Relaxed structures from a DFT study of the aqueous oxidation of the Ga-As bond of Ga(OH)2(H2O)-AsH2 (a cluster model of GaAs) by H2O2; 4 further explicit waters, multistep oxidation

They can include metastable forms and fragments. Learned potentials proposed many of the starting structures.

The reactants' complex (1 As, 1 Ga, 16 H and 9 O atoms, singlet), relaxed in B3LYP-D4 in a continuum of water:
27
pbc="F F F"
O 0.943 2.247 0.923
Ga 0.172 1.455 -0.59
O -1.486 0.75 -0.025
O 1.226 -0.227 -0.624
As 0.189 2.429 -2.81
O 2.284 -0.618 1.79
O 2.448 0.678 2.404
O -1.509 -1.703 1.104
O 0.285 -1.722 3.109
O -0.279 -2.244 -1.44
O -2.25 -0.575 -2.274
H 1.46 3.033 0.686
H -2.088 1.436 0.299
H 0.721 -1.037 -0.936
H 1.631 -0.436 0.267
H -0.609 3.649 -2.356
H 1.529 3.129 -2.595
H 1.545 -1.036 2.334
H 1.869 1.279 1.833
H -1.098 -2.185 0.362
H -1.54 -0.769 0.766
H -0.419 -1.716 2.402
H -0.052 -1.144 3.811
H -1.005 -1.741 -1.893
H 0.059 -2.886 -2.082
H -2.079 -0.031 -1.46
H -1.948 -0.015 -3.006

The products' complex (1 As, 1 Ga, 16 H and 9 O atoms, singlet), relaxed in B3LYP-D4 in a continuum of water:
27
pbc="F F F"
O -1.811 0.509 -1.886
Ga -0.673 0.934 -0.494
O -1.085 2.461 0.466
O -1.059 -0.443 0.806
As 2.489 1.449 -0.044
O 1.089 0.769 -1.016
O 1.619 -1.776 -1.645
O -0.581 -2.727 -0.314
O -2.531 -2.082 -2.131
O 0.456 2.624 2.665
O 0.241 -0.05 3.035
H -1.497 0.868 -2.73
H -1.045 3.258 -0.084
H -0.572 -0.334 1.687
H -0.862 -1.377 0.443
H 2.699 0.229 0.863
H 3.561 0.965 -1.024
H 2.472 -1.98 -1.233
H 1.45 -0.815 -1.428
H -1.284 -2.645 -1.006
H 0.256 -2.496 -0.79
H -2.278 -1.119 -2.1
H -2.373 -2.357 -3.046
H 1.357 2.783 2.341
H -0.104 2.633 1.84
H -0.289 -0.221 3.828
H 0.355 0.939 2.999

An intermediate (1 As, 1 Ga, 16 H and 9 O atoms, singlet), relaxed in B3LYP-D4 in a continuum of water:
27
pbc="F F F"
O -0.334 1.707 -1.288
Ga -0.539 0.973 0.426
O 1.346 0.583 0.892
O -1.67 0.01 -2.907
As -1.592 2.167 2.249
O -1.264 -0.783 0.158
O -0.668 -1.542 -0.933
O 1.278 -0.638 3.215
O 2.069 -1.053 -1.027
O 1.907 1.128 -2.695
O -0.751 -2.229 2.379
H 2.113 -0.364 -1.734
H 1.402 0.127 1.791
H -0.57 2.647 -1.306
H -1.215 0.748 -2.423
H -1.983 0.866 2.943
H -2.923 2.26 1.508
H 1.078 1.395 -2.217
H -1.066 -1.106 -1.736
H 0.547 -1.278 3.004
H 2.053 -1.185 3.415
H 1.133 -1.361 -1.06
H 1.75 -0.049 0.215
H -1.199 -0.071 -3.75
H 1.632 0.97 -3.61
H -1.545 -2.2 2.933
H -0.988 -1.722 1.556

An intermediate (1 As, 1 Ga, 16 H and 9 O atoms, singlet), relaxed in B3LYP-D4 in a continuum of water:
27
pbc="F F F"
O -2.225 2.045 -1.737
Ga -1.085 1.268 -0.531
O 0.642 1.548 -1.115
O -1.436 -0.667 -0.555
As -1.222 1.73 1.885
O 1.645 -2.163 0.427
O -0.121 0.677 2.706
O 1.364 0.183 -3.295
O 0.292 -1.979 -1.977
O -0.785 -1.687 1.791
O 2.016 0.5 1.119
H -3.152 1.959 -1.468
H 1.259 1.257 -0.407
H -1.287 -1.093 0.346
H -0.813 -1.176 -1.185
H -0.871 3.146 2.269
H -2.581 1.551 2.515
H 0.82 -2.241 0.949
H 1.261 0.591 1.777
H 0.822 0.484 -4.039
H 1.089 0.753 -2.521
H 0.896 -2.096 -1.202
H 0.717 -1.281 -2.534
H -1.432 -2.13 2.36
H -0.538 -0.817 2.247
H 1.929 -1.241 0.627
H 2.796 0.88 1.549

An intermediate (1 As, 1 Ga, 16 H and 9 O atoms, singlet), relaxed in B3LYP-D4 in a continuum of water:
27
pbc="F F F"
O 0.642 -1.637 2.622
Ga 0.173 -1.361 0.855
O 0.281 -2.85 -0.249
O -1.42 -0.429 0.872
As 1.847 0.198 -0.227
O 1.265 1.896 -0.244
O 1.202 0.914 3.572
O -2.052 0.02 -1.8
O -0.608 -2.168 -2.703
O -0.607 1.982 1.664
O -0.385 2.16 -2.456
H 1.411 -2.223 2.7
H -0.179 -3.615 0.131
H -1.302 2.657 1.667
H -1.712 -0.262 -0.058
H 3.217 0.332 0.38
H 2.157 0.028 -1.686
H 1.054 -0.021 3.295
H 0.58 1.414 3.006
H -1.502 0.797 -2.051
H -1.58 -0.755 -2.187
H -1.15 -2.886 -3.064
H -0.294 -2.496 -1.818
H 0.583 2.015 0.478
H -1.042 1.117 1.403
H -0.81 3.03 -2.417
H 0.231 2.142 -1.686

An intermediate (1 As, 1 Ga, 16 H and 9 O atoms, singlet), relaxed in B3LYP-D4 in a continuum of water:
27
pbc="F F F"
O 0.722 -1.039 2.835
Ga 0.1 -0.217 1.296
O 0.583 1.536 0.904
O -1.007 -1.154 0.101
As 2.334 -1.044 -0.17
O 2.013 -1.412 -1.916
O -1.632 0.414 2.297
O -1.934 0.509 -1.814
O -3.315 -1.476 1.438
O 1.87 2.443 -1.245
O 0.605 0.67 -2.939
H 1.601 -1.423 2.707
H -0.08 2.163 1.229
H -2.56 -1.539 0.797
H -0.529 -1.835 -0.394
H 3.607 -0.221 -0.287
H 2.994 -2.368 0.15
H -2.393 -0.213 2.138
H -1.524 0.484 3.26
H -2.162 1.348 -1.387
H -1.637 -0.084 -1.074
H -4.07 -1.162 0.918
H 1.452 -0.68 -2.294
H 2.797 2.181 -1.145
H 1.418 2.108 -0.419
H 1.062 1.361 -2.4
H -0.315 0.651 -2.585

A reactant or product on its own (10 H and 6 O atoms, singlet), relaxed in B3LYP-D4 in a continuum of water:
16
pbc="F F F"
O -2.163 -1.005 0.225
O 1.505 0.301 1.818
O 1.127 1.045 -0.776
O -1.598 1.423 -0.886
O 0.815 -1.682 -0.921
O 0.352 -1.835 0.437
H -2.684 -1.51 -0.418
H -2.033 -0.112 -0.187
H 2.404 0.09 2.112
H 1.144 -0.545 1.465
H 1.807 1.556 -1.24
H 1.408 0.994 0.171
H -0.612 1.403 -0.865
H -1.849 2.171 -0.324
H 0.995 -0.708 -0.982
H -0.619 -1.585 0.371
